Relaxed structures from a DFT study of the etch step (*N)2(*NH)Si(NH2) + HCl(g) → (*N)(*NH)SiCl(NH2) + *NH (HCl breaking the Si-N back bond (to *N)) on β-Si3N4(0001) with 6.0 NH2 and 6.0 NH per nm²

They can include metastable forms and reference structures, such as a clean host or a free molecule. Learned potentials proposed many of the starting structures, and made any amorphous part.

A slab (ClH46N69Si45), relaxed in r2SCAN+rVV10 with the first 60 atoms held:
161
Lattice="13.1581 0 0 -6.5791 11.3953 0 0 0 22.5" pbc="T T F"
H 10.907 0.976 6
H 6.859 1.361 6
H 1.971 1.461 6
H 4.328 4.775 6
H 0.28 5.159 6
H 8.55 5.26 6
H -2.251 8.573 6
H 6.859 8.958 6
H 1.971 9.058 6
H 4.546 1.866 6.36
H -0.657 2.727 6.36
H 9.269 3.005 6.359
H -2.033 5.664 6.36
H 5.922 6.525 6.36
H 2.689 6.803 6.359
H 4.546 9.463 6.36
H -0.657 10.323 6.36
H -3.89 10.602 6.359
N 8.772 0 7.197
Si 10.487 0.212 7.197
Si 7.731 1.379 7.197
Si 1.52 2.207 7.197
N -0.203 2.392 7.197
N 4.609 2.426 7.197
N 8.752 2.779 7.197
N 2.193 3.798 7.197
Si 3.908 4.011 7.197
Si 1.152 5.177 7.197
Si 8.099 6.006 7.197
N -1.97 6.225 7.197
N 6.376 6.191 7.197
N 2.173 6.577 7.197
N -4.386 7.597 7.197
Si -2.672 7.809 7.197
Si 7.731 8.975 7.197
Si 1.52 9.804 7.197
N -0.203 9.989 7.197
N 4.609 10.023 7.197
N -4.406 10.375 7.197
N 4.386 0 8.649
N 10.985 1.02 8.649
N 1.97 1.372 8.649
N 6.783 1.406 8.649
Si 5.059 1.591 8.649
Si -1.152 2.42 8.649
Si 9.251 3.586 8.649
N -2.193 3.799 8.649
N 4.406 4.818 8.649
N 0.203 5.205 8.649
N 8.549 5.171 8.649
Si -1.52 5.389 8.649
Si 5.427 6.218 8.649
Si 2.672 7.384 8.649
N 4.386 7.597 8.649
N -2.173 8.617 8.649
N 1.97 8.969 8.649
N 6.782 9.003 8.649
Si 5.059 9.188 8.649
Si -1.152 10.017 8.649
Si -3.908 11.183 8.649
N 8.761 0.018 10.13
Si 10.484 0.211 10.101
Si 7.73 1.411 10.11
Si 1.505 2.214 10.08
N -0.221 2.39 10.106
N 4.627 2.427 10.091
N 8.777 2.797 10.107
Si 3.906 4.005 10.115
Si 1.154 5.203 10.128
Si 8.081 5.983 10.111
N 6.351 6.146 10.106
N -1.962 6.201 10.098
N 2.186 6.598 10.088
N 8.769 7.573 10.132
Si -2.669 7.788 10.1
Si 7.744 8.965 10.095
Si 1.509 9.821 10.093
N -0.215 9.982 10.093
N 4.619 10.025 10.087
N -4.374 10.344 10.073
N 2.182 3.804 10.17
N 2.074 1.31 11.396
Si 2.725 7.448 11.503
N 1.979 8.999 11.538
N 6.81 9.025 11.547
Si 5.1 9.202 11.541
Si -3.862 11.136 11.521
N 10.969 1.009 11.561
N 6.777 1.461 11.57
Si 5.047 1.596 11.558
Si -1.135 2.379 11.596
Si 9.28 3.594 11.576
N 4.337 4.803 11.6
N 8.547 5.159 11.565
N 0.23 5.291 11.609
Si -1.498 5.398 11.574
Si 5.403 6.183 11.569
N 4.431 7.615 11.602
N -2.178 8.599 11.552
Si -1.144 9.984 11.56
N -2.14 3.785 11.71
N -2.155 11.377 11.668
H 2.457 1.926 12.103
H 0.441 1.217 12.585
N -0.077 2.036 12.924
N 4.361 2.455 12.894
N 6.421 6.196 12.94
N -2.08 6.258 12.916
N 2.306 6.605 12.889
N -0.142 9.968 12.945
N 4.571 10.059 12.923
N -4.423 10.34 12.919
Si 10.458 0.221 13.02
Si 7.714 1.371 13.022
N 8.77 2.716 12.953
Si 8.12 6.006 13.023
Si -2.71 7.838 13.02
Si 7.716 8.977 13.023
Si 1.556 9.792 13.021
Si 3.746 4.055 13.079
Si 1.117 5.446 13.113
N 8.751 0.002 13.181
N 8.749 7.606 13.186
N 2.001 3.972 13.47
H 4.098 1.814 13.636
H 9.512 2.68 13.65
H 3.014 6.622 13.614
H 6.076 6.861 13.631
H 4.205 9.418 13.626
H -0.492 10.642 13.625
H -2.413 5.639 13.651
H -3.77 10.424 13.691
Si 0.926 2.783 14.078
H -0.181 6.887 14.311
N 6.669 1.328 14.398
N 8.668 5.179 14.442
N -2.255 8.719 14.432
N 6.715 8.908 14.431
N 2.129 8.992 14.442
N 10.882 1.054 14.489
H 6.023 2.096 14.525
N 4.337 4.891 14.456
N 0.298 6.017 14.515
H 8.339 4.234 14.577
H 5.329 5.046 14.558
H -1.285 8.953 14.58
H 6.095 9.689 14.591
H 11.871 1.049 14.695
H 1.807 8.058 14.658
H -0.38 5.385 14.915
Cl 2.109 1.348 15.053
H 10.363 0.686 15.278
H 7.111 1.085 15.273
H -1.079 2.927 15.288
N -0.165 3.357 15.254
H 3.863 4.73 15.331
H 8.58 5.72 15.292
H -2.701 8.418 15.286
H 7.23 8.687 15.273
H 2.1 9.575 15.267
H 0.138 3.713 16.146
